Relaxed structures: P6/mmm ScB2(0001) on R-3m GeSb2Te4(0001)

7 cells of ScB2(0001) on 4 of GeSb2Te4(0001), with [1-540] along [1-210]; the film is strained by +2.4% and +2.4% in the plane and −0.6% along its normal. The learned potential PET-MAD placed the film on the substrate, for up to three pairs of terminations. DFT then relaxed up to 6 Å on each side of the interface, with the rest of the substrate held and the rest of the film rigid, and the same atoms of each slab alone.

The interface (56 B, 8 Ge, 16 Sb, 28 Sc and 32 Te atoms), relaxed in r2SCAN+rVV10:
140
Lattice="8.5197 0 0 -4.2598 7.3783 0 0 0 53.76" pbc="T T F"
Te 0.002 2.46 7.342
Te 4.262 2.46 7.342
Te -2.128 6.149 7.342
Te 2.132 6.149 7.342
Sb 2.136 1.232 9.042
Sb 6.395 1.232 9.042
Sb 0.006 4.921 9.042
Sb 4.265 4.921 9.042
Te 0.001 0.002 11.052
Te 4.261 0.002 11.052
Te -2.129 3.692 11.052
Te 2.131 3.692 11.052
Ge 0 2.459 12.708
Ge 4.26 2.459 12.708
Ge -2.13 6.149 12.708
Ge 2.13 6.149 12.708
Te 2.13 1.23 14.397
Te 6.39 1.23 14.397
Te 0 4.919 14.397
Te 4.26 4.919 14.397
Sb 0 0 16.406
Sb 4.26 0 16.406
Sb -2.13 3.689 16.406
Sb 2.13 3.689 16.406
Te 0 2.459 18.106
Te 4.26 2.459 18.106
Te -2.13 6.149 18.106
Te 2.13 6.149 18.106
Te 2.13 1.23 21.061
Te 6.39 1.23 21.061
Te 0 4.919 21.061
Te 4.26 4.919 21.061
Sb 0 0 22.761
Sb 4.26 0 22.761
Sb -2.13 3.689 22.761
Sb 2.13 3.689 22.761
Te 0 2.459 24.77
Te 4.26 2.459 24.77
Te -2.13 6.149 24.77
Te 2.13 6.149 24.77
Ge 2.13 1.23 26.458
Ge 6.39 1.23 26.458
Ge 0 4.919 26.458
Ge 4.26 4.919 26.458
Te -0.017 0.263 28.091
Te 6.353 3.614 28.144
Te 0.036 7.331 28.094
Te 2.174 3.59 28.249
Sb 4.178 2.121 29.907
Sb 2.904 6.091 30.113
Sb -0.035 2.8 30.152
Sb -2.781 6.038 30.16
Te 1.675 1.096 32.158
Te 6.541 1.14 32.192
Te 4.673 4.227 32.349
Te 0.064 5.493 32.273
Sc -2.05 6.076 34.373
Sc -0.203 0.82 34.488
Sc 2.876 1.905 34.524
Sc 5.887 2.907 34.53
Sc 0.388 3.937 34.529
Sc 0.993 7.144 34.486
Sc 3.371 5.066 34.578
B 3.424 0.1 36.116
B 1.617 0.459 36.136
B 4.661 1.524 36.136
B 1.007 2.201 36.149
B -0.822 2.555 36.135
B 2.213 3.627 36.132
B -1.443 4.347 36.114
B 4.668 6.441 36.114
B 2.809 6.811 36.135
B 6.48 1.163 36.169
B 4.054 3.292 36.164
B 5.263 4.692 36.153
B 1.576 5.393 36.157
B -0.233 5.739 36.151
Sc -0.214 0.815 37.923
Sc 2.828 1.868 37.913
Sc 5.867 2.928 37.924
Sc 0.386 3.977 37.918
Sc 3.431 5.04 37.921
Sc -2.046 6.088 37.916
Sc 0.989 7.143 37.922
B 3.431 0.115 39.65
B 1.606 0.466 39.65
B 6.474 1.169 39.65
B 4.649 1.52 39.65
B 0.997 2.223 39.65
B -0.828 2.575 39.65
B 4.04 3.277 39.65
B 2.214 3.628 39.65
B -1.437 4.331 39.65
B 5.257 4.683 39.65
B 1.606 5.385 39.65
B -0.22 5.737 39.65
B 4.649 6.439 39.65
B 2.823 6.791 39.65
Sc -0.22 0.818 41.403
Sc 2.823 1.872 41.403
Sc 5.866 2.926 41.403
Sc 0.389 3.98 41.403
Sc 3.431 5.034 41.403
Sc -2.046 6.088 41.403
Sc 0.997 7.142 41.403
B 3.433 0.113 43.137
B 1.606 0.464 43.137
B 6.476 1.167 43.137
B 4.649 1.518 43.137
B 0.999 2.22 43.137
B -0.828 2.572 43.137
B 4.042 3.275 43.137
B 2.215 3.627 43.137
B -1.435 4.329 43.137
B 5.258 4.681 43.137
B 1.608 5.383 43.137
B -0.219 5.734 43.137
B 4.651 6.437 43.137
B 2.823 6.789 43.137
Sc -0.221 0.815 44.937
Sc 2.822 1.869 44.937
Sc 5.865 2.923 44.937
Sc 0.388 3.977 44.937
Sc 3.431 5.031 44.937
Sc -2.046 6.085 44.937
Sc 0.996 7.139 44.937
B 3.43 0.11 46.51
B 1.606 0.464 46.511
B 6.473 1.164 46.51
B 4.648 1.518 46.511
B 0.996 2.218 46.51
B -0.828 2.572 46.511
B 4.038 3.272 46.51
B 2.214 3.626 46.511
B -1.438 4.326 46.51
B 5.257 4.68 46.511
B 1.604 5.38 46.51
B -0.22 5.734 46.511
B 4.647 6.434 46.51
B 2.823 6.788 46.511

The strained slab of P6/mmm ScB2(0001) alone (56 B and 28 Sc atoms), relaxed in r2SCAN+rVV10:
84
Lattice="8.5197 0 0 -4.2598 7.3783 0 0 0 25.6" pbc="T T F"
Sc -0.29 0.87 6.764
Sc 2.753 1.924 6.764
Sc 5.796 2.978 6.764
Sc 0.319 4.032 6.764
Sc 3.361 5.086 6.764
Sc -2.115 6.141 6.764
Sc 0.927 7.195 6.764
B 3.362 0.167 8.457
B 1.535 0.52 8.458
B 6.404 1.221 8.457
B 4.578 1.574 8.458
B 0.928 2.275 8.457
B -0.899 2.628 8.458
B 3.97 3.329 8.457
B 2.144 3.682 8.458
B -1.507 4.383 8.457
B 5.186 4.736 8.458
B 1.536 5.437 8.457
B -0.29 5.789 8.458
B 4.579 6.491 8.457
B 2.753 6.844 8.458
Sc -0.29 0.87 10.23
Sc 2.753 1.924 10.23
Sc 5.796 2.978 10.23
Sc 0.319 4.032 10.23
Sc 3.362 5.086 10.23
Sc -2.115 6.14 10.23
Sc 0.927 7.194 10.23
B 3.362 0.168 11.968
B 1.536 0.519 11.968
B 6.405 1.222 11.968
B 4.579 1.573 11.968
B 0.928 2.276 11.968
B -0.898 2.627 11.968
B 3.971 3.33 11.968
B 2.145 3.681 11.968
B -1.506 4.384 11.968
B 5.188 4.735 11.968
B 1.536 5.438 11.968
B -0.289 5.789 11.968
B 4.579 6.492 11.968
B 2.753 6.843 11.968
Sc -0.289 0.871 13.721
Sc 2.753 1.925 13.721
Sc 5.796 2.979 13.721
Sc 0.319 4.033 13.721
Sc 3.362 5.087 13.721
Sc -2.115 6.141 13.721
Sc 0.928 7.195 13.721
B 3.364 0.165 15.455
B 1.537 0.517 15.455
B 6.407 1.219 15.455
B 4.58 1.571 15.455
B 0.93 2.273 15.455
B -0.897 2.625 15.455
B 3.972 3.327 15.455
B 2.145 3.679 15.455
B -1.504 4.381 15.455
B 5.188 4.733 15.455
B 1.538 5.435 15.455
B -0.289 5.787 15.455
B 4.581 6.489 15.455
B 2.754 6.841 15.455
Sc -0.29 0.867 17.255
Sc 2.752 1.921 17.255
Sc 5.795 2.975 17.255
Sc 0.318 4.029 17.255
Sc 3.361 5.084 17.255
Sc -2.116 6.138 17.255
Sc 0.927 7.192 17.255
B 3.36 0.163 18.828
B 1.536 0.517 18.829
B 6.403 1.217 18.828
B 4.579 1.571 18.829
B 0.926 2.271 18.828
B -0.898 2.625 18.829
B 3.969 3.325 18.828
B 2.145 3.679 18.829
B -1.508 4.379 18.828
B 5.187 4.733 18.829
B 1.535 5.433 18.828
B -0.29 5.787 18.829
B 4.577 6.487 18.828
B 2.753 6.841 18.829

The interface (56 B, 8 Ge, 16 Sb, 28 Sc and 32 Te atoms), relaxed in r2SCAN+rVV10:
140
Lattice="8.5197 0 0 -4.2598 7.3783 0 0 0 53.76" pbc="T T F"
Te 0.002 2.46 7.42
Te 4.262 2.46 7.42
Te -2.128 6.149 7.42
Te 2.132 6.149 7.42
Sb 2.136 1.232 9.119
Sb 6.395 1.232 9.119
Sb 0.006 4.921 9.119
Sb 4.265 4.921 9.119
Te 0.001 0.002 11.129
Te 4.261 0.002 11.129
Te -2.129 3.692 11.129
Te 2.131 3.692 11.129
Ge 0 2.459 12.786
Ge 4.26 2.459 12.786
Ge -2.13 6.149 12.786
Ge 2.13 6.149 12.786
Te 2.13 1.23 14.475
Te 6.39 1.23 14.475
Te 0 4.919 14.475
Te 4.26 4.919 14.475
Sb 0 0 16.483
Sb 4.26 0 16.483
Sb -2.13 3.689 16.483
Sb 2.13 3.689 16.483
Te 0 2.459 18.183
Te 4.26 2.459 18.183
Te -2.13 6.149 18.183
Te 2.13 6.149 18.183
Te 2.13 1.23 21.139
Te 6.39 1.23 21.139
Te 0 4.919 21.139
Te 4.26 4.919 21.139
Sb 0 0 22.839
Sb 4.26 0 22.839
Sb -2.13 3.689 22.839
Sb 2.13 3.689 22.839
Te 0 2.459 24.847
Te 4.26 2.459 24.847
Te -2.13 6.149 24.847
Te 2.13 6.149 24.847
Ge 2.13 1.23 26.536
Ge 6.39 1.23 26.536
Ge 0 4.919 26.536
Ge 4.26 4.919 26.536
Te -2.076 3.631 28.191
Te 2.156 3.731 28.22
Te -0.045 7.313 28.204
Te -4.235 7.363 28.18
Sb -2.058 6.353 30.08
Sb -0.17 2.527 30.2
Sb 2.187 5.911 30.258
Sb 4.224 2.417 30.439
Te -0.037 4.898 31.936
Te 6.375 1.198 32.047
Te 4.253 4.857 32.132
Te 2.23 1.222 32.161
B 3.26 0.731 34.242
B 6.306 1.855 34.239
B 3.849 3.913 34.245
B 0.221 4.615 34.232
B 5.069 0.372 34.273
B -0.354 1.461 34.327
B 2.615 2.532 34.285
B 0.827 2.846 34.331
B 5.688 3.61 34.305
B -1.679 4.987 34.311
B 3.233 5.738 34.282
B 1.436 6.07 34.307
B -2.264 6.709 34.331
B -4.049 7.107 34.33
Sc 6.892 0.09 35.911
Sc 1.443 1.11 35.935
Sc 4.467 2.162 35.858
Sc -1.004 3.233 35.88
Sc 2.032 4.295 35.886
Sc 5.045 5.332 35.932
Sc -0.41 6.367 35.885
B 5.074 0.417 37.676
B 3.255 0.767 37.673
B -0.403 1.472 37.682
B 6.287 1.823 37.675
B 2.647 2.523 37.673
B 0.812 2.876 37.682
B 5.684 3.575 37.675
B 3.852 3.925 37.676
B 0.207 4.628 37.671
B -1.622 4.978 37.681
B 3.244 5.684 37.679
B 1.418 6.036 37.677
B -2.223 6.735 37.682
B -4.06 7.092 37.685
Sc 6.899 0.063 39.408
Sc 1.422 1.117 39.408
Sc 4.465 2.171 39.408
Sc -1.012 3.225 39.408
Sc 2.031 4.279 39.408
Sc 5.073 5.333 39.408
Sc -0.403 6.388 39.408
B 5.074 0.415 41.162
B 3.248 0.766 41.162
B -0.403 1.469 41.162
B 6.291 1.82 41.162
B 2.639 2.523 41.162
B 0.814 2.874 41.162
B 5.682 3.577 41.162
B 3.856 3.928 41.162
B 0.205 4.631 41.162
B -1.62 4.982 41.162
B 3.248 5.685 41.162
B 1.422 6.036 41.162
B -2.229 6.739 41.162
B -4.055 7.09 41.162
Sc 6.899 0.065 42.903
Sc 1.422 1.119 42.903
Sc 4.465 2.173 42.903
Sc -1.012 3.227 42.903
Sc 2.03 4.281 42.903
Sc 5.073 5.335 42.903
Sc -0.404 6.389 42.903
B 5.071 0.413 44.679
B 3.245 0.764 44.681
B -0.406 1.467 44.679
B 6.288 1.818 44.681
B 2.637 2.521 44.679
B 0.811 2.872 44.681
B 5.68 3.575 44.679
B 3.853 3.926 44.681
B 0.203 4.629 44.679
B -1.623 4.981 44.681
B 3.245 5.683 44.679
B 1.419 6.035 44.681
B -2.232 6.737 44.679
B -4.058 7.088 44.681
Sc 6.895 0.066 46.358
Sc 1.418 1.12 46.358
Sc 4.461 2.174 46.358
Sc -1.016 3.228 46.358
Sc 2.027 4.282 46.358
Sc 5.07 5.336 46.358
Sc -0.407 6.39 46.358

The strained slab of P6/mmm ScB2(0001) alone (56 B and 28 Sc atoms), relaxed in r2SCAN+rVV10:
84
Lattice="8.5197 0 0 -4.2598 7.3783 0 0 0 25.6" pbc="T T F"
B 5.095 0.388 6.802
B 3.27 0.74 6.801
B -0.382 1.441 6.802
B 6.314 1.793 6.801
B 2.661 2.496 6.802
B 0.836 2.848 6.801
B 5.703 3.549 6.801
B 3.879 3.902 6.802
B 0.225 4.604 6.801
B -1.599 4.956 6.802
B 3.268 5.658 6.801
B 1.444 6.01 6.801
B -2.208 6.712 6.801
B -4.032 7.063 6.802
Sc 6.921 0.036 8.336
Sc 1.444 1.091 8.336
Sc 4.487 2.145 8.336
Sc -0.99 3.199 8.336
Sc 2.052 4.253 8.336
Sc 5.095 5.307 8.336
Sc -0.382 6.361 8.336
B 5.097 0.386 10.163
B 3.268 0.741 10.163
B -0.38 1.44 10.163
B 6.311 1.795 10.163
B 2.663 2.494 10.163
B 0.834 2.849 10.163
B 5.705 3.548 10.163
B 3.877 3.904 10.163
B 0.228 4.602 10.163
B -1.601 4.957 10.163
B 3.271 5.657 10.163
B 1.442 6.011 10.163
B -2.206 6.71 10.163
B -4.035 7.065 10.163
Sc 6.921 0.037 11.879
Sc 1.444 1.091 11.879
Sc 4.487 2.145 11.879
Sc -0.99 3.199 11.879
Sc 2.052 4.253 11.879
Sc 5.095 5.307 11.879
Sc -0.382 6.361 11.879
B 5.095 0.388 13.632
B 3.27 0.739 13.632
B -0.382 1.442 13.632
B 6.312 1.794 13.632
B 2.661 2.496 13.632
B 0.835 2.847 13.632
B 5.704 3.55 13.632
B 3.878 3.902 13.632
B 0.227 4.604 13.632
B -1.599 4.956 13.632
B 3.27 5.658 13.632
B 1.444 6.01 13.632
B -2.207 6.712 13.632
B -4.033 7.064 13.632
Sc 6.921 0.038 15.374
Sc 1.444 1.093 15.374
Sc 4.486 2.147 15.374
Sc -0.99 3.201 15.374
Sc 2.052 4.255 15.374
Sc 5.095 5.309 15.374
Sc -0.382 6.363 15.374
B 5.093 0.387 17.149
B -0.384 1.441 17.149
B 2.659 2.495 17.149
B 5.701 3.549 17.149
B 0.224 4.603 17.149
B 3.267 5.657 17.149
B -2.21 6.711 17.149
B 3.267 0.738 17.152
B 6.309 1.792 17.152
B 0.832 2.846 17.152
B 3.875 3.9 17.152
B -1.602 4.954 17.152
B 1.441 6.008 17.152
B -4.036 7.062 17.152
Sc 6.917 0.039 18.829
Sc 1.44 1.093 18.829
Sc 4.483 2.147 18.829
Sc -0.994 3.201 18.829
Sc 2.049 4.255 18.829
Sc 5.091 5.309 18.829
Sc -0.386 6.363 18.829
